Relaxed surfaces of TiNbMoN3 (R3)

Miller indices refer to the conventional cell with roughly a = 5.0 Å, c = 8.4 Å. A slab's termination, or an adsorbate's site, needn't be the most stable one. Unless it was free, the lattice is the bulk crystal's, which may come from another functional.

A (11-20) slab (5 Mo, 15 N, 5 Nb and 5 Ti atoms), relaxed in r2SCAN with the first 12 atoms held:
30
Lattice="4.0267 0 0 1.842 6.0376 0 0 0 25.6234" pbc="T T F"
N 0.97 1.016 10.732
N 2.935 3.02 10.709
N 4.901 5.023 10.731
Nb 1.956 2.012 12.391
Mo 3.919 4.032 12.391
Ti 5.861 6.029 12.391
N 2.014 0.001 13.21
N 3.98 2.004 13.232
N 1.891 4.035 13.232
Mo 2.998 1.013 14.892
Ti 4.94 3.01 14.892
Nb 2.877 5.031 14.892
Nb 1.945 2.037 7.382
Mo 3.917 4.029 7.475
Ti 1.84 6.006 7.46
N 2.013 0.035 8.166
N 3.972 1.973 8.194
N 1.885 4.031 8.228
Mo 2.999 1.018 9.88
Ti 0.918 3.008 9.881
Nb 2.874 5.028 9.897
N 0.981 1.024 15.724
N 2.932 3.015 15.707
N 4.892 5.019 15.717
Mo 3.906 4.054 17.409
Nb 1.968 2.002 17.464
Ti 5.854 6.017 17.481
N 1.898 4.033 18.023
N 3.857 5.994 18.031
N 3.979 2.048 18.056

A (01-12) slab (5 Mo, 15 N, 5 Nb and 5 Ti atoms), relaxed in r2SCAN with the first 10 atoms held:
30
Lattice="4.0267 0 0 0 5.0012 0 0 0 28.8614" pbc="T T F"
Ti 2.193 0 12.406
N 0.171 0.819 12.415
Mo 3.213 2.501 13.428
N 1.215 3.342 13.43
Nb 0.229 0 14.427
N 2.232 0.841 14.418
Ti 1.272 2.501 15.425
N 3.276 3.319 15.434
Mo 2.292 0 16.446
N 0.294 0.841 16.449
N 2.835 3.264 7.436
Mo 1.056 2.455 7.492
Nb 2.1 0.008 8.361
N 0.053 0.882 8.49
Ti 3.096 2.503 9.394
N 1.061 3.31 9.402
Mo 0.113 0.008 10.402
N 2.134 0.824 10.408
Nb 1.152 2.501 11.413
N 3.145 3.342 11.41
Nb 3.338 2.504 17.437
N 1.321 3.335 17.429
Ti 0.344 0.017 18.453
N 2.355 0.804 18.457
Mo 1.409 2.494 19.461
N 3.438 3.355 19.477
N 0.385 0.865 20.375
Nb 2.353 0.013 20.487
Ti 3.518 2.506 21.348
N 1.671 3.253 21.452

A (11-23) slab (6 Mo, 18 N, 6 Nb and 6 Ti atoms), relaxed in r2SCAN with the first 12 atoms held:
36
Lattice="4.0267 0 0 -0.921 8.0864 0 0 0 24.4435" pbc="T T F"
N 2.136 2.286 11.141
N 3.153 4.975 11.124
N 0.171 7.653 11.141
Nb 1.15 4.198 11.446
Ti 2.193 6.89 11.438
Mo 0.107 1.505 11.452
N 3.153 0.335 12.991
N 0.171 3.014 13.008
N 1.215 5.733 13.008
Ti 2.193 2.251 13.305
Mo 3.213 4.952 13.319
Nb 0.229 7.645 13.313
N 1.904 0.838 7.481
N 2.954 3.491 7.5
N -0.087 6.216 7.466
Ti 0.063 0.02 7.734
Nb 2.104 5.34 7.714
Mo 1.105 2.677 7.778
N 0.055 1.52 9.267
N 1.1 4.214 9.278
N 2.125 6.924 9.269
Nb 2.068 0.749 9.573
Ti 3.114 3.447 9.563
Mo 0.083 6.151 9.562
N 1.238 1.084 14.903
N 2.238 3.78 14.859
N -0.736 6.459 14.908
Mo 3.221 0.303 15.204
Nb 0.227 3.006 15.176
Ti 1.263 5.707 15.182
N 3.334 1.808 16.749
N 0.327 4.536 16.655
N 1.351 7.194 16.725
Ti 1.312 1.085 16.948
Mo 2.311 3.767 16.964
Nb -0.714 6.403 17.028

A (21-31) slab (7 Mo, 21 N, 7 Nb and 7 Ti atoms), relaxed in r2SCAN with the first 16 atoms held:
42
Lattice="4.0267 0 0 -1.2637 9.3953 0 0 0 25.7705" pbc="T T F"
N 2.935 2.027 10.858
Mo 0.814 6.131 11.141
N 0.874 3.953 11.412
Ti 2.755 8.056 11.673
N 2.812 5.91 11.953
Nb 1.956 0.609 12.211
N 0.75 7.847 12.465
Mo -0.107 2.556 12.748
N -0.047 0.377 13.019
Ti 1.834 4.481 13.28
N 1.891 2.334 13.56
Nb -0.229 6.429 13.818
N -0.171 4.272 14.072
Mo 1.735 8.376 14.355
N 1.795 6.197 14.626
Ti 0.913 0.905 14.887
Nb 1.883 1.692 7.525
N 0.788 9.171 7.758
Mo -0.171 3.857 8.007
N -0.065 1.808 8.218
Ti 1.836 5.735 8.543
N 1.853 3.648 8.737
Nb -0.208 7.8 8.924
N -0.178 5.637 9.206
Mo 3.024 0.314 9.545
N 1.805 7.52 9.772
Ti 0.91 2.249 10.087
N 0.968 0.078 10.357
Nb 2.868 4.185 10.613
N -0.281 8.158 15.157
Nb 2.875 2.865 15.411
N 2.944 0.69 15.657
Mo 0.777 4.847 15.99
N 0.873 2.634 16.252
Ti 2.749 6.719 16.566
N 2.746 4.548 16.745
N 0.718 6.523 17.101
Nb 0.71 8.622 17.069
Mo -0.076 1.163 17.508
N 2.719 8.487 17.673
Ti 1.933 3.02 17.983
N 1.916 1.11 18.176

A (2-1-13) slab (6 Mo, 18 N, 6 Nb and 6 Ti atoms), relaxed in r2SCAN with the first 12 atoms held:
36
Lattice="4.0267 0 0 0.921 8.0864 0 0 0 24.4459" pbc="T T F"
Ti 1.834 2.251 11.124
Mo 0.814 4.952 11.139
Nb 3.798 7.645 11.132
N 3.856 1.495 11.438
N 1.795 6.862 11.438
N 2.812 4.173 11.455
Mo 0.814 0.313 13.006
Nb 3.798 3.005 12.999
Ti 2.755 5.698 12.991
N 1.795 2.222 13.305
N 0.75 4.942 13.305
N 3.733 7.62 13.322
Nb 1.938 0.731 7.431
Ti 0.943 3.448 7.468
Mo 3.917 6.164 7.486
N 2.98 2.676 7.719
N 1.942 5.4 7.748
N 4.93 8.07 7.758
Mo 3.916 1.504 9.265
Nb 2.879 4.199 9.252
Ti 1.83 6.885 9.261
N 0.888 3.417 9.545
N 1.897 0.732 9.56
N 3.873 6.142 9.567
Ti 2.759 1.059 14.862
Mo 1.707 3.749 14.897
Nb 4.717 6.45 14.877
N 0.761 0.318 15.158
N 3.729 2.976 15.194
N 2.714 5.654 15.165
Nb 0.758 1.794 16.72
Ti 3.706 4.554 16.702
Mo 2.718 7.243 16.682
N 2.636 0.975 16.943
N 1.518 3.697 16.978
N 4.534 6.403 16.972

A (3-1-21) slab (7 Mo, 21 N, 7 Nb and 7 Ti atoms), relaxed in r2SCAN with the first 16 atoms held:
42
Lattice="4.0267 0 0 1.2637 9.3953 0 0 0 25.7631" pbc="T T F"
Nb 2.071 0.609 10.876
N 4.198 4.707 11.159
Mo 4.134 2.556 11.414
N 2.232 6.645 11.671
Ti 2.193 4.481 11.945
N 4.321 8.602 12.211
Nb 4.255 6.429 12.483
N 1.092 1.132 12.766
Mo 2.292 8.376 13.021
N 3.153 3.069 13.278
Ti 3.114 0.905 13.552
N 1.215 5.026 13.818
Nb 1.15 2.853 14.09
N 3.276 6.952 14.373
Mo 3.213 4.8 14.628
N 1.311 8.889 14.885
N 3.05 0.441 7.597
Nb 4.356 7.868 7.755
N 1.097 2.406 8.106
Mo 1.061 0.384 8.263
N 3.136 4.384 8.617
Ti 3.12 2.284 8.673
N 1.146 6.388 9.045
Nb 1.14 4.173 9.205
N 3.292 8.27 9.519
Mo 3.184 6.099 9.795
N 4.09 0.823 10.094
Ti 1.266 8.041 10.348
N 2.127 2.787 10.615
Ti 1.265 6.719 15.15
N 2.145 1.444 15.401
Nb 3.33 8.659 15.686
N 4.225 3.391 16.014
Mo 4.155 1.229 16.248
N 2.239 5.275 16.525
Ti 2.223 3.07 16.792
N 4.292 7.229 16.991
Nb 4.261 5.173 17.284
N 2.303 9.098 17.639
Mo 2.228 7.052 17.739
N 3.137 1.805 17.989
Ti 2.988 0 18.254
